Relaxed structures: P-3m1 Ta2C(0001) on Pnma Ru4Si3(001)

8 cells of Ta2C(0001) on 3 of Ru4Si3(001), with [1-100] along [100]; the film is strained by −3.1% and −3.8% in the plane and +2.5% along its normal. The learned potential PET-MAD placed the film on the substrate, for up to three pairs of terminations. DFT then relaxed up to 6 Å on each side of the interface, with the rest of the substrate held and the rest of the film rigid, and the same atoms of each slab alone.

The interface (24 C, 48 Ru, 36 Si and 48 Ta atoms), relaxed in r2SCAN+rVV10:
156
Lattice="0 5.1723 0 -12.0214 0 0 0 0 44.8" pbc="T T F"
Ru -11.022 1.693 7.241
Ru -7.015 1.693 7.241
Ru -3.008 1.693 7.241
Si -11.018 4.391 7.214
Si -7.01 4.391 7.214
Si -3.003 4.391 7.214
Si -9.018 0.82 8.199
Si -5.011 0.82 8.199
Si -1.004 0.82 8.199
Ru -9.016 3.535 8.287
Ru -5.008 3.535 8.287
Ru -1.001 3.535 8.287
Si -11.02 2.562 9.447
Si -7.013 2.562 9.447
Si -3.005 2.562 9.447
Ru -11.021 5.17 9.562
Ru -7.014 5.17 9.562
Ru -3.006 5.17 9.562
Ru -9.015 1.77 10.503
Ru -5.008 1.77 10.503
Ru -1.001 1.77 10.503
Si -9.015 4.485 10.809
Si -5.008 4.485 10.809
Si -1 4.485 10.809
Ru -11.018 3.389 11.706
Ru -7.011 3.389 11.706
Ru -3.004 3.389 11.706
Ru -11.02 0.796 12.173
Ru -7.013 0.796 12.173
Ru -3.005 0.796 12.173
Si -9.016 1.945 12.964
Si -5.009 1.945 12.964
Si -1.002 1.945 12.964
Ru -9.016 4.352 13.402
Ru -5.009 4.352 13.402
Ru -1.002 4.352 13.402
Ru -11.02 2.539 14.383
Ru -7.013 2.539 14.383
Ru -3.005 2.539 14.383
Si -11.02 5.148 14.44
Si -7.013 5.148 14.44
Si -3.005 5.148 14.44
Si -9.016 3.367 15.633
Si -5.009 3.367 15.633
Si -1.002 3.367 15.633
Ru -9.016 0.896 15.702
Ru -5.009 0.896 15.702
Ru -1.002 0.896 15.702
Ru -11.02 4.276 16.718
Ru -7.013 4.276 16.718
Ru -3.005 4.276 16.718
Si -11.02 1.805 16.787
Si -7.013 1.805 16.787
Si -3.005 1.805 16.787
Si -9.009 0.014 17.969
Si -5.009 0.016 17.956
Si -1.008 0.015 17.968
Ru -9.032 2.612 18.018
Ru -5.009 2.631 17.995
Ru -0.985 2.611 18.017
Ru -11.019 0.771 19.047
Ru -6.999 0.83 19.015
Ru -3.018 0.83 19.014
Si -11.018 3.226 19.394
Si -6.971 3.165 19.59
Si -3.048 3.165 19.586
Ru -8.909 4.387 20.226
Ru -5.01 4.401 20.229
Ru -1.108 4.385 20.223
Ru -8.978 1.819 20.714
Ru -5.012 1.828 20.658
Ru -1.034 1.817 20.712
Si -7.019 0.576 21.538
Si -2.993 0.574 21.523
Si -11.018 0.841 21.551
Ru -11.02 3.613 21.779
Ru -7.031 3.368 22.176
Ru -2.987 3.365 22.165
Ru -9.076 0.024 22.831
Ru -0.946 0.02 22.829
Ru -4.997 0.059 22.761
Si -5.01 2.424 22.895
Si -9.177 2.647 22.897
Si -0.843 2.646 22.894
Ta -11.032 3.846 24.762
Ta -6.545 1.33 24.873
Ta -3.502 1.331 24.878
Ta -2.01 3.897 24.95
Ta -8.034 3.897 24.957
Ta -5.027 3.929 24.968
Ta -9.537 1.292 25.057
Ta -0.509 1.292 25.058
C -5.024 0.495 26.207
C -6.527 3.03 26.23
C -3.52 3.032 26.226
C -11.034 0.413 26.259
C -8.016 0.459 26.261
C -2.03 0.458 26.259
C -9.531 3.067 26.257
C -0.515 3.067 26.255
Ta -11.034 2.2 27.531
Ta -8.015 2.187 27.531
Ta -5.023 2.191 27.498
Ta -2.032 2.187 27.53
Ta -9.532 4.768 27.53
Ta -6.518 4.774 27.512
Ta -3.528 4.773 27.51
Ta -0.516 4.768 27.529
Ta -9.531 1.333 29.983
Ta -6.526 1.333 29.983
Ta -3.52 1.333 29.983
Ta -0.515 1.333 29.983
Ta -11.034 3.919 29.983
Ta -8.028 3.919 29.983
Ta -5.023 3.919 29.983
Ta -2.018 3.919 29.983
C -11.034 0.472 31.278
C -8.028 0.472 31.278
C -5.023 0.472 31.278
C -2.018 0.472 31.278
C -9.531 3.059 31.278
C -6.526 3.059 31.278
C -3.521 3.059 31.278
C -0.515 3.059 31.278
Ta -11.034 2.197 32.572
Ta -8.028 2.197 32.572
Ta -5.023 2.197 32.572
Ta -2.018 2.197 32.572
Ta -9.531 4.784 32.572
Ta -6.526 4.784 32.572
Ta -3.52 4.784 32.572
Ta -0.515 4.784 32.572
Ta -9.527 1.335 35.027
Ta -6.521 1.335 35.027
Ta -3.516 1.335 35.027
Ta -0.511 1.335 35.027
Ta -11.029 3.921 35.027
Ta -8.024 3.921 35.027
Ta -5.019 3.921 35.027
Ta -2.013 3.921 35.027
C -11.03 0.474 36.332
C -8.024 0.474 36.332
C -5.019 0.474 36.332
C -2.014 0.474 36.332
C -9.527 3.061 36.332
C -6.522 3.061 36.332
C -3.517 3.061 36.332
C -0.511 3.061 36.332
Ta -11.033 2.199 37.635
Ta -8.027 2.199 37.635
Ta -5.022 2.199 37.635
Ta -2.017 2.199 37.635
Ta -9.53 4.785 37.635
Ta -6.525 4.785 37.635
Ta -3.519 4.785 37.635
Ta -0.514 4.785 37.635

The strained slab of P-3m1 Ta2C(0001) alone (24 C and 48 Ta atoms), relaxed in r2SCAN+rVV10:
72
Lattice="0 5.1723 0 -12.0214 0 0 0 0 25.92" pbc="T T F"
Ta -9.531 1.312 6.655
Ta -6.525 1.312 6.655
Ta -3.52 1.312 6.655
Ta -0.515 1.312 6.655
Ta -11.034 3.898 6.655
Ta -8.028 3.898 6.655
Ta -5.023 3.898 6.655
Ta -2.017 3.898 6.654
C -11.033 0.45 7.92
C -8.028 0.45 7.92
C -5.022 0.45 7.92
C -2.017 0.45 7.919
C -9.53 3.037 7.919
C -6.525 3.037 7.92
C -3.52 3.037 7.919
C -0.514 3.037 7.919
Ta -11.033 2.174 9.192
Ta -8.027 2.174 9.192
Ta -5.022 2.174 9.192
Ta -2.017 2.174 9.192
Ta -9.53 4.76 9.192
Ta -6.525 4.76 9.192
Ta -3.519 4.76 9.192
Ta -0.514 4.76 9.192
Ta -9.53 1.326 11.665
Ta -6.525 1.326 11.665
Ta -3.519 1.326 11.665
Ta -0.514 1.326 11.665
Ta -11.033 3.913 11.665
Ta -8.027 3.913 11.665
Ta -5.022 3.913 11.665
Ta -2.017 3.913 11.665
C -11.033 0.466 12.96
C -8.027 0.466 12.96
C -5.022 0.466 12.96
C -2.017 0.466 12.96
C -9.53 3.052 12.96
C -6.525 3.052 12.96
C -3.519 3.052 12.96
C -0.514 3.052 12.96
Ta -11.033 2.191 14.254
Ta -8.027 2.191 14.254
Ta -5.022 2.191 14.254
Ta -2.017 2.191 14.254
Ta -9.53 4.777 14.254
Ta -6.525 4.777 14.254
Ta -3.519 4.777 14.254
Ta -0.514 4.777 14.254
Ta -9.526 1.328 16.709
Ta -6.52 1.328 16.709
Ta -3.515 1.328 16.709
Ta -0.51 1.328 16.709
Ta -11.028 3.914 16.709
Ta -8.023 3.914 16.709
Ta -5.018 3.914 16.709
Ta -2.012 3.914 16.709
C -11.029 0.468 18.014
C -8.024 0.468 18.014
C -5.018 0.468 18.014
C -2.013 0.468 18.014
C -9.526 3.054 18.014
C -6.521 3.054 18.014
C -3.515 3.054 18.014
C -0.51 3.054 18.014
Ta -11.032 2.192 19.317
Ta -8.027 2.192 19.317
Ta -5.021 2.192 19.317
Ta -2.016 2.192 19.317
Ta -9.529 4.778 19.317
Ta -6.524 4.778 19.317
Ta -3.518 4.778 19.317
Ta -0.513 4.778 19.317

The interface (24 C, 48 Ru, 36 Si and 48 Ta atoms), relaxed in r2SCAN+rVV10:
156
Lattice="0 5.1723 0 -12.0214 0 0 0 0 44.8" pbc="T T F"
Si -11.018 2.55 7.169
Si -7.011 2.55 7.169
Si -3.004 2.55 7.169
Ru -11.015 5.031 7.268
Ru -7.008 5.031 7.268
Ru -3.001 5.031 7.268
Ru -9.013 1.786 8.088
Ru -5.006 1.786 8.088
Ru -0.999 1.786 8.088
Si -9.01 4.556 8.543
Si -5.003 4.556 8.543
Si -0.996 4.556 8.543
Ru -11.017 3.359 9.417
Ru -7.01 3.359 9.417
Ru -3.003 3.359 9.417
Ru -11.019 0.775 9.836
Ru -7.011 0.775 9.836
Ru -3.004 0.775 9.836
Si -9.013 1.975 10.543
Si -5.006 1.975 10.543
Si -0.999 1.975 10.543
Ru -9.016 4.358 11.046
Ru -5.009 4.358 11.046
Ru -1.002 4.358 11.046
Ru -11.02 2.539 12.036
Ru -7.013 2.539 12.036
Ru -3.005 2.539 12.036
Si -11.02 5.148 12.092
Si -7.013 5.148 12.092
Si -3.005 5.148 12.092
Si -9.016 3.367 13.286
Si -5.009 3.367 13.286
Si -1.002 3.367 13.286
Ru -9.016 0.896 13.354
Ru -5.009 0.896 13.354
Ru -1.002 0.896 13.354
Si -11.02 1.805 14.439
Si -7.013 1.805 14.439
Si -3.005 1.805 14.439
Ru -11.02 4.276 14.371
Ru -7.013 4.276 14.371
Ru -3.005 4.276 14.371
Si -9.016 0.025 15.633
Si -5.009 0.025 15.633
Si -1.002 0.025 15.633
Ru -9.016 2.633 15.689
Ru -5.009 2.633 15.689
Ru -1.002 2.633 15.689
Ru -11.02 0.82 16.671
Ru -7.013 0.82 16.671
Ru -3.005 0.82 16.671
Si -11.02 3.228 17.108
Si -7.013 3.228 17.108
Si -3.005 3.228 17.108
Ru -9.016 4.376 17.899
Ru -5.009 4.376 17.899
Ru -1.002 4.376 17.899
Ru -1.002 1.785 18.335
Ru -9.012 1.791 18.36
Ru -5.013 1.791 18.36
Si -11.025 0.608 19.15
Si -3 0.607 19.149
Si -7.012 0.723 19.256
Ru -7.013 3.482 19.576
Ru -11.047 3.367 19.663
Ru -2.978 3.367 19.663
Ru -1.002 0.084 20.545
Ru -9.07 0.06 20.582
Ru -4.955 0.06 20.583
Si -1.002 2.487 20.6
Si -9.038 2.6 20.582
Si -4.987 2.6 20.582
Ru -7.013 1.775 21.752
Si -10.99 4.388 21.933
Si -3.036 4.387 21.933
Si -7.013 4.472 21.891
Ru -10.991 1.636 22.119
Ru -3.035 1.636 22.121
Ru -1.002 3.472 22.785
Si -1.002 0.682 22.882
Si -8.886 0.871 22.922
Si -5.141 0.87 22.922
Ru -8.963 3.488 22.874
Ru -5.063 3.488 22.874
Ta -7.015 2.083 24.807
Ta -11.485 4.746 24.865
Ta -2.546 4.746 24.864
Ta -10.011 2.129 25.003
Ta -4.019 2.129 25.004
Ta -1.005 2.16 25.002
Ta -8.502 4.722 25.106
Ta -5.528 4.722 25.106
C -1.004 3.911 26.211
C -11.526 1.278 26.256
C -8.516 1.315 26.303
C -5.514 1.315 26.303
C -2.504 1.277 26.257
C -7.015 3.833 26.301
C -10.03 3.873 26.289
C -4 3.873 26.289
Ta -1.004 0.425 27.52
Ta -11.534 3.018 27.538
Ta -2.497 3.018 27.538
Ta -10.039 0.432 27.564
Ta -3.992 0.432 27.564
Ta -7.015 0.452 27.584
Ta -8.519 3.018 27.571
Ta -5.511 3.018 27.571
Ta -10.02 2.165 30.018
Ta -7.015 2.165 30.018
Ta -4.01 2.165 30.018
Ta -1.004 2.165 30.018
Ta -11.523 4.751 30.018
Ta -8.518 4.751 30.018
Ta -5.512 4.751 30.018
Ta -2.507 4.751 30.018
C -11.523 1.304 31.313
C -8.518 1.304 31.313
C -5.512 1.304 31.313
C -2.507 1.304 31.313
C -10.02 3.891 31.313
C -7.015 3.891 31.313
C -4.01 3.891 31.313
C -1.004 3.891 31.313
Ta -10.02 0.443 32.606
Ta -7.015 0.443 32.606
Ta -4.01 0.443 32.606
Ta -1.004 0.443 32.606
Ta -11.523 3.03 32.606
Ta -8.518 3.03 32.606
Ta -5.512 3.03 32.606
Ta -2.507 3.03 32.606
Ta -10.016 2.167 35.061
Ta -7.011 2.167 35.061
Ta -4.005 2.167 35.061
Ta -1 2.167 35.061
Ta -11.519 4.753 35.061
Ta -8.513 4.753 35.061
Ta -5.508 4.753 35.061
Ta -2.502 4.753 35.061
C -11.519 1.306 36.367
C -8.514 1.306 36.367
C -5.508 1.306 36.367
C -2.503 1.306 36.367
C -10.017 3.893 36.367
C -7.011 3.893 36.367
C -4.006 3.893 36.367
C -1 3.893 36.367
Ta -10.019 0.445 37.669
Ta -7.014 0.445 37.669
Ta -4.009 0.445 37.669
Ta -1.003 0.445 37.669
Ta -11.522 3.031 37.669
Ta -8.517 3.031 37.669
Ta -5.511 3.031 37.669
Ta -2.506 3.031 37.669

The interface (24 C, 48 Ru, 36 Si and 48 Ta atoms), relaxed in r2SCAN+rVV10:
156
Lattice="0 5.1723 0 -12.0214 0 0 0 0 44.8" pbc="T T F"
Ru -9.012 2.197 7.282
Ru -5.005 2.197 7.282
Ru -0.998 2.197 7.282
Si -9.015 4.886 7.366
Si -5.008 4.886 7.366
Si -1.001 4.886 7.366
Ru -11.013 3.312 8.068
Ru -7.006 3.312 8.068
Ru -2.999 3.312 8.068
Ru -11.02 0.66 8.505
Ru -7.013 0.66 8.505
Ru -3.005 0.66 8.505
Si -9.014 1.732 9.559
Si -5.007 1.732 9.559
Si -1 1.732 9.559
Ru -9.014 4.321 9.789
Ru -5.007 4.321 9.789
Ru -1 4.321 9.789
Ru -11.019 2.518 10.707
Ru -7.012 2.518 10.707
Ru -3.005 2.518 10.707
Si -11.018 5.127 10.809
Si -7.011 5.127 10.809
Si -3.004 5.127 10.809
Si -9.016 3.367 11.993
Si -5.009 3.367 11.993
Si -1.002 3.367 11.993
Ru -9.016 0.896 12.061
Ru -5.009 0.896 12.061
Ru -1.002 0.896 12.061
Si -11.02 1.805 13.146
Si -7.013 1.805 13.146
Si -3.005 1.805 13.146
Ru -11.02 4.276 13.078
Ru -7.013 4.276 13.078
Ru -3.005 4.276 13.078
Si -9.016 0.025 14.34
Si -5.009 0.025 14.34
Si -1.002 0.025 14.34
Ru -9.016 2.633 14.396
Ru -5.009 2.633 14.396
Ru -1.002 2.633 14.396
Ru -11.02 0.82 15.378
Ru -7.013 0.82 15.378
Ru -3.005 0.82 15.378
Si -11.02 3.228 15.815
Si -7.013 3.228 15.815
Si -3.005 3.228 15.815
Ru -9.016 4.376 16.607
Ru -5.009 4.376 16.607
Ru -1.002 4.376 16.607
Ru -9.016 1.79 17.088
Ru -5.009 1.79 17.088
Ru -1.002 1.79 17.088
Si -11.021 0.694 17.908
Si -7.015 0.676 17.903
Si -3.002 0.674 17.898
Ru -11.02 3.462 18.234
Ru -7.017 3.437 18.258
Ru -2.999 3.437 18.258
Ru -5.003 0.051 19.298
Si -5.006 2.627 19.326
Ru -9.019 0.019 19.388
Ru -1.006 0.012 19.399
Si -9.007 2.643 19.361
Si -1.013 2.644 19.365
Ru -11.027 1.776 20.44
Ru -7 1.758 20.521
Ru -3.01 1.766 20.531
Si -11.025 4.286 20.466
Si -7.02 4.372 20.455
Si -2.998 4.364 20.463
Ru -5.013 3.546 21.628
Si -8.999 0.895 21.761
Si -1.01 0.881 21.783
Si -5.014 0.956 21.825
Ru -9.01 3.366 21.799
Ru -1.006 3.36 21.84
Ru -11.002 0.001 22.671
Ru -7.009 0.015 22.758
Ru -3.023 0.019 22.762
Si -11.015 2.422 22.756
Si -6.92 2.609 22.792
Si -3.11 2.606 22.798
Ta -0.565 1.285 24.744
Ta -5.037 3.812 24.709
Ta -9.515 1.286 24.761
Ta -8.04 3.847 24.894
Ta -2.034 3.847 24.905
Ta -11.058 3.865 24.915
Ta -6.531 1.273 24.976
Ta -3.547 1.272 24.975
C -11.051 0.453 26.106
C -8.053 0.419 26.174
C -5.04 0.383 26.178
C -2.026 0.422 26.175
C -9.551 2.995 26.153
C -6.542 3.034 26.183
C -3.537 3.033 26.185
C -0.531 2.991 26.16
Ta -11.05 2.141 27.411
Ta -9.557 4.737 27.43
Ta -0.523 4.739 27.433
Ta -8.062 2.149 27.451
Ta -2.019 2.148 27.453
Ta -5.041 2.167 27.461
Ta -6.542 4.737 27.451
Ta -3.538 4.737 27.451
Ta -9.548 1.294 29.905
Ta -6.543 1.294 29.905
Ta -3.537 1.294 29.905
Ta -0.532 1.294 29.905
Ta -11.051 3.88 29.905
Ta -8.045 3.88 29.905
Ta -5.04 3.88 29.905
Ta -2.035 3.88 29.905
C -11.051 0.433 31.2
C -8.046 0.433 31.2
C -5.04 0.433 31.2
C -2.035 0.433 31.2
C -9.548 3.019 31.2
C -6.543 3.019 31.2
C -3.538 3.019 31.2
C -0.532 3.019 31.2
Ta -11.051 2.158 32.494
Ta -8.045 2.158 32.494
Ta -5.04 2.158 32.494
Ta -2.035 2.158 32.494
Ta -9.548 4.744 32.494
Ta -6.543 4.744 32.494
Ta -3.537 4.744 32.494
Ta -0.532 4.744 32.494
Ta -9.544 1.296 34.949
Ta -6.538 1.296 34.949
Ta -3.533 1.296 34.949
Ta -0.528 1.296 34.949
Ta -11.046 3.882 34.949
Ta -8.041 3.882 34.949
Ta -5.036 3.882 34.949
Ta -2.03 3.882 34.949
C -11.047 0.435 36.254
C -8.042 0.435 36.254
C -5.036 0.435 36.254
C -2.031 0.435 36.254
C -9.544 3.021 36.254
C -6.539 3.021 36.254
C -3.534 3.021 36.254
C -0.528 3.021 36.254
Ta -11.05 2.159 37.557
Ta -8.044 2.159 37.557
Ta -5.039 2.159 37.557
Ta -2.034 2.159 37.557
Ta -9.547 4.745 37.557
Ta -6.542 4.745 37.557
Ta -3.537 4.745 37.557
Ta -0.531 4.745 37.557
